Relaxed structures from a DFT study of the reaction B-O + HF → B-F + H-O of one molecule with one B-O bond in borophosphosilicate glass with three B and two P to 14 Si (modelled as Si28B6P4O75)

They can include metastable forms, forms that only their symmetry keeps from distorting, and reference structures, such as a clean host or a free molecule. Many lattices were held, and may come from another functional. Learned potentials proposed many of the starting structures, and made any amorphous part.

A cell of the film after the reaction (6 B, 1 F, 1 H, 75 O, 4 P and 28 Si atoms), relaxed in r2SCAN+rVV10:
115
Lattice="11.6022 -0.2262 0.2442 -0.2275 11.764 -0.137 0.246 -0.1383 11.7051" pbc="T T T"
Si 6.021 8.428 0.149
O 1.47 9.463 0.161
O 10.522 0.29 0.297
O 8.249 1.591 0.386
O 5.038 9.695 0.4
B 3.214 0.422 0.471
O 2.844 3.752 0.548
F 2.028 1.013 0.557
O 9.822 3.614 0.675
O 5.3 7.071 0.693
Si 10.487 5.069 0.892
O 8.064 10.843 0.925
O 7.369 8.592 1.035
Si 9.136 0.457 1.112
O 1.562 7.144 1.143
P 1.687 8.619 1.412
O 0.211 5.168 1.521
O 3.432 11.546 1.457
O 9.451 6.071 1.634
B 7.993 9.671 1.61
Si 4.207 10.165 1.68
P 3.198 4.202 1.895
O 4.674 4.757 1.941
O 7.128 5.577 1.877
Si 5.598 6.092 1.965
O 3.085 8.968 1.951
B 1.113 6.009 2.192
B 8.27 6.216 2.284
O 0.651 9.11 2.433
O 2.352 5.306 2.564
O 9.472 0.875 2.659
O 8.539 9.568 2.849
O 3.225 3 2.913
O 5.169 10.223 2.966
O 5.286 6.917 3.311
O 0.594 6.694 3.352
O 8.193 7.008 3.389
Si 0.243 8.191 3.78
Si 8.763 8.411 3.957
O 7.498 0.887 4.11
P 9.06 0.796 4.165
O 5.214 1.993 4.305
O 10.314 8.252 4.294
Si 3.745 2.642 4.42
Si 4.707 10.184 4.529
O 3.11 10.395 4.513
O 9.439 2.21 4.753
O 9.387 11.453 4.795
Si 5.077 7.17 4.887
O 1.111 8.776 4.984
Si 6.244 1.076 5.138
O 2.823 1.559 5.165
O 0.274 1.896 5.202
O 5.073 8.762 5.169
O 3.801 4.01 5.262
O 3.635 6.586 5.314
O 7.951 8.655 5.33
O 5.427 11.372 5.335
O 1.375 5.025 5.474
Si 1.961 9.987 5.589
B 0.076 5.258 5.793
O 6.323 6.595 5.773
Si 10.56 2.456 5.925
Si 2.933 5.238 5.851
O 1.112 11.326 5.888
Si 1.483 1.169 5.982
O 10.738 4.062 5.975
Si 7.506 7.53 6.404
O 6.623 1.779 6.531
O 11.303 6.301 6.457
O 8.825 6.6 6.774
O 2.711 9.402 6.891
P 10.229 7.039 7.344
O 10.121 1.967 7.387
O 3.031 5.221 7.445
O 10.471 8.471 7.417
O 1.476 1.768 7.476
O 6.966 8.215 7.746
Si 6.712 1.642 8.144
Si 3.25 9.798 8.347
O 8.062 0.857 8.527
O 3.011 11.379 8.549
O 4.822 9.502 8.566
O 10.303 6.304 8.738
O 5.525 0.771 8.774
Si 9.572 1.344 8.767
O 6.707 3.121 8.786
O 4.807 6.979 8.845
Si 2.329 5.204 8.89
Si 5.808 8.253 8.853
Si 1.74 2.311 8.971
O 1.426 3.883 9.051
O 1.274 6.405 9.057
O 10.399 0.068 9.32
O 3.306 2.116 9.304
O 2.371 8.982 9.433
Si 4.101 0.732 9.491
B 4.781 5.838 9.598
O 9.66 2.482 9.925
O 3.574 5.277 9.918
Si 11.423 6.472 9.928
O 5.953 5.293 10.008
O 0.82 1.581 10.057
O 0.518 10.748 10.08
Si 6.389 3.754 10.258
O 6.558 8.297 10.283
Si 1.087 9.299 10.332
Si 11.464 0.089 10.54
O 11.514 7.987 10.499
O 4.173 0.237 11.034
O 5.305 2.857 11.02
O 7.762 3.813 11.11
O 11.005 5.503 11.109
Si 8.997 2.825 11.368
H 4.441 3.198 11.377

A cell of the film with the gas or its products, at a minimum along the reaction's path (6 B, 1 F, 1 H, 75 O, 4 P and 28 Si atoms), relaxed in r2SCAN+rVV10:
115
Lattice="11.6022 -0.2262 0.2442 -0.2275 11.764 -0.137 0.246 -0.1383 11.7051" pbc="T T T"
O 1.495 8.896 -0.033
Si 5.849 8.562 0.084
O 8.407 1.506 0.167
O 10.774 0.443 0.344
O 4.846 9.794 0.336
O 9.852 3.629 0.597
O 5.225 7.137 0.559
O 8.322 10.813 0.718
O 2.531 3.348 0.879
Si 10.227 5.154 0.94
O 7.217 8.745 0.923
Si 9.301 0.471 1.014
O 0.147 5.488 1.234
O 4.797 0.585 1.31
P 1.93 9.135 1.43
Si 4.245 10.787 1.448
B 7.921 9.771 1.487
O 2.607 10.551 1.461
O 4.368 4.882 1.693
O 6.874 5.565 1.877
Si 5.336 6.171 1.85
H 7.038 3.939 2.041
P 3.028 4.123 2
O 2.771 8.066 1.969
O 9.247 5.758 2.065
O 0.565 9.304 2.184
F 7.236 3.043 2.292
B 0.898 5.877 2.306
B 8.004 6.184 2.394
O 9.432 0.906 2.578
O 2.097 5.252 2.586
O 8.236 9.74 2.81
O 4.968 10.408 2.833
O 0.469 6.829 3.183
O 5.068 6.9 3.238
O 3.346 3.28 3.275
O 7.843 7.195 3.271
Si 0.102 8.373 3.475
Si 8.562 8.54 3.838
O 10.135 8.29 3.89
P 9.042 0.801 4.086
O 7.477 0.867 4.078
Si 4.547 10.289 4.385
O 2.947 10.455 4.422
O 9.449 2.205 4.685
O 5.309 2.267 4.669
O 9.41 11.456 4.684
Si 3.8 2.813 4.764
Si 4.942 7.255 4.795
O 0.817 8.955 4.771
O 4.967 8.858 4.985
Si 6.292 1.095 5.179
O 0.318 1.963 5.179
O 5.276 11.46 5.224
O 2.881 1.601 5.297
O 3.548 6.635 5.317
O 7.918 8.733 5.302
O 1.303 5.073 5.454
Si 1.789 10.018 5.464
O 6.219 6.701 5.653
O 3.682 4.07 5.781
Si 10.549 2.449 5.873
O 1.068 11.387 5.932
Si 1.483 1.225 6.021
O 10.678 4.064 5.959
Si 2.789 5.407 6.025
B 11.605 5.044 6.051
Si 7.441 7.56 6.31
O 11.237 6.294 6.512
O 6.929 1.543 6.59
O 8.744 6.576 6.611
O 2.498 9.223 6.668
O 10.106 1.903 7.314
P 10.092 7.038 7.291
O 10.313 8.472 7.347
O 1.407 1.832 7.517
O 2.621 5.777 7.578
O 6.955 8.159 7.714
Si 6.865 1.288 8.181
Si 3.046 9.363 8.159
O 4.478 8.671 8.338
O 5.721 0.203 8.523
O 3.106 10.938 8.506
O 8.268 0.709 8.706
O 10.055 6.325 8.701
Si 9.746 1.351 8.78
Si 5.807 7.896 8.806
O 3.624 1.779 8.868
Si 2.067 2.228 8.939
O 6.521 2.668 8.958
O 5.528 6.311 8.984
Si 2.204 5.383 9.089
O 1.982 8.671 9.143
Si 4.273 0.339 9.21
O 1.974 3.801 9.154
O 10.736 0.219 9.369
O 0.822 6.065 9.526
O 9.768 2.609 9.821
B 4.751 5.557 9.819
O 3.424 5.862 10.027
Si 10.996 6.514 10.03
O 1.3 1.486 10.149
O 6.372 8.426 10.214
Si 0.968 9.141 10.29
O 0.658 10.694 10.255
O 5.264 4.466 10.428
O 11.209 8.067 10.414
Si 6.275 3.233 10.461
Si 11.769 0.135 10.619
O 4.368 0.201 10.814
O 7.708 3.69 11.073
Si 9.054 2.816 11.271
O 10.25 5.833 11.271
O 5.653 2.119 11.443
B 5.011 0.973 11.749

A cell of the film with the gas or its products, at a minimum along the reaction's path (6 B, 1 F, 1 H, 75 O, 4 P and 28 Si atoms), relaxed in r2SCAN+rVV10:
115
Lattice="11.6022 -0.2262 0.2442 -0.2275 11.764 -0.137 0.246 -0.1383 11.7051" pbc="T T T"
O 1.53 8.88 -0.057
Si 5.845 8.527 0.059
O 8.348 1.54 0.247
O 10.715 0.443 0.287
O 4.838 9.766 0.282
O 5.208 7.109 0.526
O 9.847 3.612 0.589
O 8.27 10.816 0.707
O 2.55 3.348 0.785
Si 10.248 5.137 0.914
O 7.2 8.725 0.914
Si 9.271 0.46 1.01
O 0.183 5.456 1.172
O 4.835 0.568 1.254
P 1.95 9.144 1.409
O 2.619 10.566 1.424
Si 4.262 10.774 1.394
B 7.915 9.746 1.467
O 4.423 4.817 1.636
O 6.945 5.579 1.76
Si 5.405 6.103 1.787
P 3.058 4.103 1.916
O 2.803 8.098 1.973
O 9.309 5.764 2.053
B 0.937 5.859 2.237
O 0.577 9.305 2.151
B 8.036 6.139 2.363
O 2.149 5.253 2.504
O 9.478 0.863 2.576
O 8.29 9.694 2.772
O 4.995 10.395 2.776
O 0.501 6.811 3.112
O 3.321 3.232 3.189
O 5.101 6.801 3.196
O 7.873 7.14 3.274
Si 0.134 8.347 3.434
Si 8.593 8.491 3.805
O 10.17 8.262 3.888
O 7.475 0.932 3.992
P 9.037 0.8 4.074
Si 4.593 10.262 4.331
O 2.995 10.434 4.395
F 7.274 4.467 4.516
O 5.276 2.211 4.583
O 9.465 2.2 4.658
Si 3.779 2.783 4.681
Si 4.961 7.22 4.726
O 0.875 8.909 4.726
O 9.331 11.447 4.714
O 5.019 8.82 4.908
H 6.907 5.198 4.996
Si 6.297 1.091 5.118
O 2.863 1.582 5.243
O 0.303 1.929 5.159
O 5.342 11.421 5.168
O 3.576 6.627 5.292
O 7.934 8.727 5.262
O 1.305 5.088 5.397
Si 1.827 9.988 5.422
O 6.256 6.664 5.604
O 3.683 4.054 5.683
Si 10.548 2.438 5.86
O 1.081 11.349 5.874
Si 1.48 1.19 5.982
O 10.697 4.048 5.959
B 11.611 5.041 6.02
Si 2.798 5.389 5.965
Si 7.454 7.577 6.283
O 6.927 1.551 6.528
O 11.234 6.29 6.479
O 8.738 6.58 6.601
O 2.533 9.208 6.639
O 10.097 1.894 7.301
P 10.098 7.037 7.267
O 10.318 8.472 7.316
O 1.409 1.782 7.482
O 2.642 5.726 7.527
O 6.914 8.175 7.661
Si 6.852 1.289 8.118
Si 3.037 9.377 8.143
O 5.691 0.216 8.441
O 4.473 8.708 8.369
O 3.074 10.959 8.469
O 8.243 0.69 8.661
O 10.057 6.328 8.676
Si 9.732 1.304 8.751
Si 5.798 7.899 8.785
O 3.605 1.795 8.863
Si 2.038 2.209 8.908
O 6.517 2.668 8.9
O 5.501 6.314 8.926
Si 2.197 5.356 9.036
O 1.912 3.783 9.107
O 1.959 8.685 9.108
Si 4.261 0.348 9.165
O 10.718 0.154 9.314
O 0.832 6.078 9.456
O 9.777 2.523 9.836
B 4.745 5.545 9.771
O 3.414 5.822 9.982
Si 11.004 6.502 10.003
O 1.261 1.465 10.109
O 6.404 8.387 10.19
Si 0.968 9.129 10.285
O 0.642 10.679 10.275
Si 6.288 3.231 10.408
O 5.284 4.468 10.379
O 11.212 8.047 10.421
Si 11.736 0.109 10.581
O 4.394 0.189 10.764
O 7.725 3.682 11.008
O 10.268 5.788 11.227
Si 9.05 2.799 11.264
O 5.675 2.112 11.393
B 5.039 0.961 11.695

A cell of the film with the gas or its products, at a minimum along the reaction's path (6 B, 1 F, 1 H, 75 O, 4 P and 28 Si atoms), relaxed in r2SCAN+rVV10:
115
Lattice="11.6022 -0.2262 0.2442 -0.2275 11.764 -0.137 0.246 -0.1383 11.7051" pbc="T T T"
O 1.472 8.816 -0.007
Si 5.823 8.571 0.08
O 4.787 9.783 0.321
O 10.763 0.523 0.391
O 8.363 1.544 0.419
O 5.176 7.141 0.5
O 9.743 3.715 0.741
O 2.36 3.306 0.846
Si 10.287 5.236 0.827
O 8.378 10.797 0.781
H 6.953 4.815 0.918
O 7.162 8.776 0.945
Si 9.327 0.459 1.132
O 0.198 5.534 1.149
O 4.702 0.567 1.302
Si 4.191 10.76 1.447
P 1.89 9.062 1.46
B 7.915 9.748 1.521
O 2.562 10.481 1.492
O 4.112 4.968 1.567
O 6.708 5.339 1.705
Si 5.269 6.096 1.743
O 9.336 6.165 1.731
P 2.899 4.074 1.955
O 2.723 7.993 2.016
O 0.517 9.235 2.194
B 0.835 5.829 2.32
O 9.522 0.833 2.707
O 1.939 5.092 2.695
B 8.531 5.98 2.823
O 8.219 9.682 2.842
O 4.958 10.418 2.817
O 3.39 3.185 3.145
O 0.36 6.76 3.199
O 5.173 6.8 3.169
O 7.968 7.063 3.416
F 8.597 4.817 3.492
Si 0.073 8.322 3.507
Si 8.547 8.504 3.889
O 10.132 8.335 4.009
O 7.486 0.844 4.086
P 9.05 0.745 4.197
Si 4.557 10.239 4.368
O 2.963 10.442 4.435
O 5.284 2.142 4.591
Si 3.786 2.725 4.652
Si 4.946 7.178 4.708
O 9.417 2.149 4.811
O 0.886 8.87 4.757
O 9.354 11.392 4.827
O 4.945 8.78 4.895
Si 6.283 1.026 5.182
O 2.835 1.549 5.213
O 0.277 1.927 5.229
O 3.527 6.565 5.174
O 5.319 11.366 5.244
O 7.818 8.755 5.307
O 1.304 5.035 5.534
Si 1.803 9.97 5.458
O 3.699 3.998 5.637
O 6.168 6.659 5.658
Si 2.842 5.337 5.95
O 1.048 11.33 5.9
Si 1.474 1.167 6.002
Si 10.54 2.445 5.962
O 10.673 4.056 6.004
B 11.598 5.041 6.054
Si 7.382 7.542 6.286
O 11.211 6.324 6.394
O 8.72 6.592 6.525
O 6.879 1.531 6.595
O 2.506 9.189 6.678
P 10.07 7.07 7.177
O 10.297 8.504 7.234
O 10.138 1.961 7.441
O 1.454 1.748 7.508
O 2.877 5.656 7.523
O 6.935 8.114 7.714
Si 6.858 1.29 8.189
Si 3.051 9.403 8.161
O 4.488 8.731 8.369
O 3.082 11 8.423
O 5.71 0.228 8.569
O 10.037 6.363 8.586
O 8.258 0.696 8.707
Si 5.802 7.921 8.829
Si 9.727 1.341 8.866
O 3.629 1.835 8.906
Si 2.049 2.218 8.931
O 6.56 2.68 8.98
Si 2.249 5.351 8.977
O 1.871 3.794 9.099
O 5.496 6.348 9.056
Si 4.24 0.366 9.204
O 0.889 6.165 9.17
O 2.005 8.754 9.183
O 10.711 0.196 9.435
B 4.725 5.561 9.856
Si 11.059 6.499 9.852
O 9.701 2.543 9.976
O 3.382 5.799 10.032
O 1.299 1.46 10.143
O 6.395 8.474 10.216
Si 0.958 9.127 10.329
O 11.227 8.017 10.38
O 0.606 10.675 10.381
Si 6.232 3.205 10.475
O 5.267 4.467 10.452
Si 11.757 0.135 10.676
O 4.276 0.171 10.806
O 10.429 5.619 11.018
O 7.634 3.653 11.2
O 5.584 2.077 11.423
Si 9.013 2.806 11.42
B 4.921 0.94 11.739

A cell of the film after the reaction (6 B, 1 F, 1 H, 75 O, 4 P and 28 Si atoms), relaxed in r2SCAN+rVV10:
115
Lattice="11.6022 -0.2262 0.2442 -0.2275 11.764 -0.137 0.246 -0.1383 11.7051" pbc="T T T"
O 1.477 8.803 -0.018
Si 5.822 8.582 0.073
O 4.782 9.792 0.313
O 10.792 0.542 0.398
O 8.378 1.534 0.412
O 5.183 7.152 0.5
O 9.748 3.709 0.741
Si 10.276 5.236 0.839
O 8.428 10.789 0.779
O 2.369 3.285 0.871
H 6.958 4.816 0.921
O 7.166 8.798 0.926
Si 9.353 0.463 1.133
O 0.193 5.541 1.144
O 4.679 0.571 1.304
Si 4.18 10.761 1.442
O 4.112 4.976 1.541
P 1.885 9.054 1.451
B 7.924 9.757 1.515
O 2.552 10.475 1.485
O 6.712 5.348 1.703
Si 5.269 6.102 1.737
O 9.327 6.143 1.762
P 2.909 4.082 1.959
O 2.718 7.989 2.016
O 0.507 9.227 2.177
B 0.836 5.835 2.314
O 9.524 0.845 2.709
O 1.945 5.104 2.684
B 8.494 5.976 2.836
O 8.194 9.694 2.844
O 4.95 10.416 2.81
O 3.421 3.228 3.166
O 0.359 6.76 3.198
O 5.163 6.79 3.169
O 7.936 7.078 3.405
F 8.54 4.827 3.529
Si 0.061 8.323 3.495
Si 8.532 8.51 3.882
O 10.117 8.329 3.984
O 7.484 0.844 4.088
P 9.049 0.748 4.197
Si 4.551 10.236 4.361
O 2.957 10.434 4.426
O 5.29 2.152 4.615
Si 3.793 2.738 4.669
Si 4.948 7.175 4.707
O 0.864 8.882 4.747
O 9.412 2.151 4.817
O 9.358 11.393 4.822
O 4.946 8.778 4.887
Si 6.284 1.023 5.188
O 2.834 1.554 5.198
O 0.276 1.932 5.223
O 3.532 6.561 5.179
O 5.309 11.366 5.237
O 7.823 8.759 5.31
Si 1.794 9.971 5.449
O 1.303 5.034 5.521
O 3.692 3.996 5.675
O 6.174 6.66 5.655
O 1.049 11.336 5.894
Si 1.475 1.173 5.992
Si 10.54 2.447 5.963
O 10.672 4.059 6.006
Si 2.834 5.343 5.959
B 11.599 5.042 6.051
Si 7.388 7.543 6.285
O 11.216 6.325 6.395
O 8.726 6.594 6.528
O 6.886 1.509 6.605
O 2.494 9.185 6.667
P 10.076 7.069 7.183
O 10.303 8.502 7.245
O 10.145 1.959 7.443
O 1.459 1.754 7.498
O 2.84 5.689 7.526
O 6.936 8.117 7.711
Si 3.045 9.391 8.149
Si 6.869 1.27 8.2
O 4.477 8.708 8.353
O 3.091 10.986 8.418
O 5.725 0.205 8.587
O 10.047 6.354 8.588
O 8.274 0.684 8.713
Si 5.799 7.916 8.82
Si 9.737 1.34 8.869
O 3.646 1.822 8.88
Si 2.068 2.214 8.917
O 6.57 2.66 8.989
Si 2.249 5.355 8.99
O 5.51 6.34 9.05
O 1.902 3.79 9.093
Si 4.247 0.353 9.2
O 0.883 6.144 9.229
O 1.993 8.747 9.17
O 10.727 0.203 9.444
B 4.736 5.556 9.85
Si 11.049 6.497 9.869
O 9.703 2.548 9.972
O 3.396 5.803 10.03
O 1.325 1.457 10.135
O 6.383 8.48 10.206
Si 0.956 9.125 10.324
O 5.274 4.46 10.443
O 11.22 8.021 10.379
O 0.614 10.674 10.387
Si 6.235 3.195 10.478
Si 11.778 0.14 10.68
O 4.26 0.177 10.806
O 10.391 5.639 11.037
O 7.634 3.643 11.209
O 5.577 2.075 11.428
Si 9.018 2.801 11.419
B 4.903 0.944 11.741

A cell of the film with the gas or its products, at a minimum along the reaction's path (6 B, 1 F, 1 H, 75 O, 4 P and 28 Si atoms), relaxed in r2SCAN+rVV10:
115
Lattice="11.6022 -0.2262 0.2442 -0.2275 11.764 -0.137 0.246 -0.1383 11.7051" pbc="T T T"
O 1.398 8.901 0.013
Si 5.779 8.542 0.091
O 10.655 0.404 0.3
O 8.321 1.552 0.258
O 4.765 9.78 0.288
O 5.142 7.116 0.546
O 9.845 3.614 0.579
O 2.482 3.386 0.829
O 8.174 10.83 0.75
Si 10.202 5.145 0.934
Si 9.211 0.45 1.03
F 9.852 8.509 1.023
O 7.104 8.741 0.978
O 0.132 5.498 1.191
O 4.81 0.582 1.294
O 2.567 10.605 1.418
Si 4.213 10.789 1.41
P 1.89 9.189 1.459
B 7.847 9.751 1.519
O 4.355 4.848 1.697
O 6.871 5.589 1.821
Si 5.336 6.139 1.829
P 2.987 4.138 1.963
O 2.755 8.133 1.982
O 9.234 5.71 2.075
B 0.873 5.906 2.264
O 0.569 9.393 2.262
B 7.985 6.16 2.379
O 2.077 5.29 2.548
O 9.425 0.87 2.594
O 8.161 9.738 2.843
O 4.921 10.393 2.797
O 0.426 6.863 3.125
O 3.242 3.259 3.235
O 5.045 6.863 3.223
O 7.854 7.157 3.288
Si 0.069 8.395 3.486
Si 8.531 8.525 3.839
O 10.111 8.334 3.946
O 7.423 0.95 4.019
P 8.986 0.813 4.092
Si 4.52 10.271 4.352
O 2.921 10.44 4.422
O 5.24 2.257 4.597
O 9.416 2.222 4.666
Si 3.729 2.805 4.715
O 9.286 11.476 4.749
Si 4.913 7.239 4.77
O 0.812 8.901 4.805
O 4.945 8.844 4.953
Si 6.234 1.106 5.136
O 0.266 1.934 5.168
O 5.26 11.451 5.176
O 2.831 1.595 5.287
O 3.511 6.643 5.304
O 7.873 8.719 5.303
O 1.265 5.084 5.424
Si 1.771 9.992 5.469
O 3.642 4.067 5.726
O 6.173 6.685 5.654
Si 10.509 2.441 5.866
O 1.035 11.361 5.919
Si 1.436 1.2 6.008
O 10.653 4.052 5.967
B 11.571 5.043 6.034
Si 2.756 5.404 5.991
Si 7.393 7.55 6.303
O 6.857 1.571 6.549
O 11.194 6.293 6.489
O 8.702 6.567 6.603
O 2.488 9.227 6.69
O 10.049 1.896 7.303
P 10.049 7.026 7.275
O 10.274 8.457 7.372
O 1.347 1.803 7.505
O 2.599 5.733 7.556
O 6.914 8.145 7.713
Si 6.794 1.302 8.14
Si 3.016 9.365 8.187
O 4.452 8.693 8.384
O 5.64 0.222 8.462
O 3.04 10.937 8.551
O 8.191 0.703 8.668
O 10.017 6.291 8.68
Si 9.683 1.309 8.753
Si 5.78 7.892 8.819
O 3.545 1.783 8.882
Si 1.982 2.207 8.934
O 6.463 2.674 8.938
O 5.473 6.31 8.979
O 1.873 3.781 9.143
Si 2.169 5.351 9.064
Si 4.219 0.351 9.205
O 1.947 8.654 9.164
O 10.659 0.153 9.32
O 0.802 6.075 9.485
O 9.742 2.528 9.836
B 4.713 5.548 9.82
O 3.377 5.818 10.017
Si 10.961 6.462 9.998
O 1.2 1.457 10.13
O 6.365 8.397 10.228
O 0.571 10.663 10.245
Si 0.937 9.128 10.305
Si 6.262 3.244 10.448
O 5.248 4.472 10.436
O 11.162 8.03 10.429
Si 11.672 0.101 10.588
O 4.372 0.224 10.803
O 7.708 3.698 11.023
O 10.215 5.802 11.244
Si 9.03 2.804 11.271
O 5.665 2.132 11.451
B 5.022 0.984 11.739
H 10.346 8.259 11.807

A cell of the film with the gas or its products, at a minimum along the reaction's path (6 B, 1 F, 1 H, 75 O, 4 P and 28 Si atoms), relaxed in r2SCAN+rVV10:
115
Lattice="11.6022 -0.2262 0.2442 -0.2275 11.764 -0.137 0.246 -0.1383 11.7051" pbc="T T T"
O 1.158 8.861 0.111
O 8.368 1.606 0.19
O 10.731 0.515 0.328
O 9.893 3.715 0.463
O 7.557 8.517 0.492
O 5.219 9.809 0.525
O 5.317 7.121 0.594
O 8.272 10.871 0.719
O 2.479 3.366 0.894
Si 10.219 5.231 0.893
Si 9.248 0.512 0.986
F 9.736 9.084 1.132
O 0.142 5.594 1.168
O 4.852 0.565 1.303
O 2.726 10.452 1.258
P 1.927 9.111 1.429
B 8.489 9.662 1.38
Si 4.34 10.765 1.471
O 4.307 4.915 1.693
O 2.77 7.984 1.827
O 6.855 5.489 1.927
Si 5.355 6.132 1.888
P 2.972 4.156 2.007
O 9.232 5.695 2.065
B 0.871 5.954 2.269
B 7.983 6.077 2.443
O 0.754 9.444 2.401
O 9.365 0.969 2.554
O 2.031 5.276 2.59
O 8.022 9.581 2.694
O 4.838 10.453 2.948
O 0.438 6.905 3.146
O 5.051 6.922 3.241
O 3.296 3.321 3.291
O 7.861 7.069 3.353
Si 0.067 8.434 3.514
O 10.097 8.373 3.833
Si 8.504 8.504 3.789
P 8.956 0.788 4.046
O 7.387 0.902 4.039
Si 4.458 10.284 4.491
O 2.858 10.398 4.583
O 9.286 11.392 4.593
O 9.385 2.165 4.69
O 5.246 2.262 4.668
Si 3.734 2.808 4.767
Si 4.89 7.244 4.802
O 0.682 8.921 4.901
O 4.901 8.841 5.045
Si 6.232 1.093 5.185
O 0.274 1.945 5.157
O 2.825 1.572 5.269
O 3.492 6.603 5.294
O 7.866 8.711 5.263
O 5.216 11.466 5.296
O 1.247 5.046 5.432
Si 1.655 9.984 5.583
O 6.157 6.675 5.662
O 3.609 4.04 5.816
Si 10.503 2.423 5.853
O 10.621 4.037 5.941
Si 1.434 1.22 6.021
B 11.549 5.019 6.023
Si 2.724 5.392 6.02
O 0.973 11.393 5.995
Si 7.403 7.535 6.269
O 11.182 6.273 6.469
O 6.918 1.563 6.567
O 8.69 6.526 6.567
O 2.26 9.171 6.828
P 10.029 7 7.249
O 10.079 1.853 7.287
O 10.217 8.438 7.318
O 1.397 1.869 7.502
O 2.534 5.794 7.565
O 6.943 8.125 7.692
Si 6.846 1.289 8.155
O 4.432 8.612 8.198
Si 3.006 9.338 8.224
O 5.702 0.202 8.469
O 3.117 10.922 8.504
O 8.238 0.689 8.691
O 10.017 6.273 8.659
Si 5.741 7.845 8.715
Si 9.719 1.321 8.757
O 3.603 1.76 8.894
Si 2.052 2.232 8.934
O 6.498 2.66 8.946
O 5.494 6.257 8.918
Si 2.165 5.389 9.087
Si 4.279 0.326 9.203
O 1.978 3.804 9.156
O 10.708 0.199 9.361
O 2.114 8.687 9.387
O 0.776 6.043 9.555
O 9.741 2.599 9.767
B 4.715 5.532 9.783
O 3.401 5.874 10.002
Si 10.961 6.542 9.974
O 1.262 1.503 10.133
O 6.216 8.407 10.144
O 11.179 8.12 10.198
Si 0.908 9.16 10.338
O 0.643 10.721 10.271
Si 6.262 3.239 10.445
O 5.221 4.45 10.411
Si 11.736 0.154 10.62
O 4.451 0.16 10.801
O 7.701 3.739 11.014
Si 9.051 2.869 11.211
O 10.182 6.001 11.276
O 5.672 2.121 11.448
H 8.428 7.891 11.633
B 5.067 0.95 11.742
Si 6.186 8.352 11.732

A cell of the film after the reaction (6 B, 1 F, 1 H, 75 O, 4 P and 28 Si atoms), relaxed in r2SCAN+rVV10:
115
Lattice="11.6022 -0.2262 0.2442 -0.2275 11.764 -0.137 0.246 -0.1383 11.7051" pbc="T T T"
Si 5.943 8.487 0.03
O 1.247 8.85 0.075
O 8.352 1.598 0.194
O 10.726 0.529 0.331
O 9.883 3.694 0.48
O 7.556 8.513 0.51
O 5.208 9.809 0.5
O 5.312 7.123 0.603
O 8.281 10.866 0.722
O 2.481 3.362 0.89
Si 10.213 5.212 0.904
Si 9.244 0.513 0.991
F 9.738 9.075 1.142
O 0.14 5.574 1.167
O 4.866 0.568 1.304
O 2.735 10.466 1.282
P 1.946 9.115 1.429
B 8.496 9.662 1.391
Si 4.353 10.768 1.468
O 4.313 4.908 1.686
O 6.86 5.489 1.927
Si 5.358 6.127 1.889
O 2.786 8.001 1.869
P 2.976 4.154 2.001
O 9.236 5.686 2.08
B 0.87 5.945 2.263
B 7.986 6.077 2.446
O 0.73 9.433 2.355
O 9.364 0.969 2.559
O 2.038 5.278 2.581
O 8.032 9.59 2.705
O 4.883 10.447 2.933
O 0.436 6.9 3.133
O 5.05 6.905 3.247
O 3.298 3.321 3.287
O 7.862 7.075 3.349
Si 0.07 8.432 3.494
O 10.101 8.369 3.843
Si 8.509 8.505 3.794
O 7.387 0.908 4.041
P 8.955 0.792 4.052
Si 4.47 10.286 4.47
O 2.868 10.414 4.524
O 9.284 11.399 4.603
O 9.384 2.17 4.695
O 5.247 2.269 4.671
Si 3.735 2.814 4.766
Si 4.888 7.244 4.804
O 0.707 8.923 4.87
O 4.899 8.843 5.036
Si 6.23 1.096 5.186
O 0.271 1.948 5.159
O 2.826 1.58 5.267
O 3.49 6.611 5.302
O 7.868 8.713 5.266
O 5.214 11.468 5.288
O 1.242 5.053 5.428
Si 1.68 9.994 5.541
O 6.157 6.679 5.664
O 3.606 4.047 5.812
Si 10.501 2.423 5.86
Si 1.435 1.221 6.015
O 10.62 4.037 5.956
B 11.546 5.021 6.031
Si 2.719 5.397 6.02
O 0.986 11.391 5.971
Si 7.4 7.54 6.272
O 11.18 6.273 6.486
O 6.913 1.56 6.57
O 8.689 6.536 6.578
O 2.325 9.194 6.774
O 10.078 1.848 7.293
P 10.029 7.006 7.262
O 10.226 8.443 7.329
O 1.393 1.856 7.501
O 2.523 5.793 7.566
O 6.932 8.135 7.688
Si 6.84 1.286 8.159
O 4.428 8.631 8.237
Si 2.999 9.35 8.207
O 5.692 0.201 8.472
O 3.098 10.929 8.521
O 8.232 0.685 8.693
O 10.007 6.283 8.674
Si 5.74 7.848 8.721
Si 9.716 1.313 8.761
O 3.599 1.767 8.894
Si 2.045 2.228 8.933
O 6.494 2.658 8.947
O 5.477 6.26 8.904
Si 2.153 5.386 9.086
Si 4.27 0.331 9.208
O 1.959 3.801 9.151
O 2.05 8.684 9.313
O 10.704 0.191 9.366
O 0.767 6.042 9.559
O 9.739 2.589 9.776
B 4.707 5.533 9.775
O 3.391 5.866 10.001
Si 10.95 6.535 9.991
O 1.262 1.493 10.131
O 6.246 8.383 10.148
O 11.163 8.108 10.252
Si 0.904 9.154 10.335
O 0.629 10.713 10.298
Si 6.26 3.243 10.445
O 5.225 4.459 10.407
Si 11.731 0.151 10.626
O 4.445 0.171 10.806
O 7.7 3.738 11.013
Si 9.043 2.86 11.218
O 10.169 5.971 11.282
O 5.666 2.131 11.451
H 8.427 7.899 11.641
B 5.067 0.957 11.744
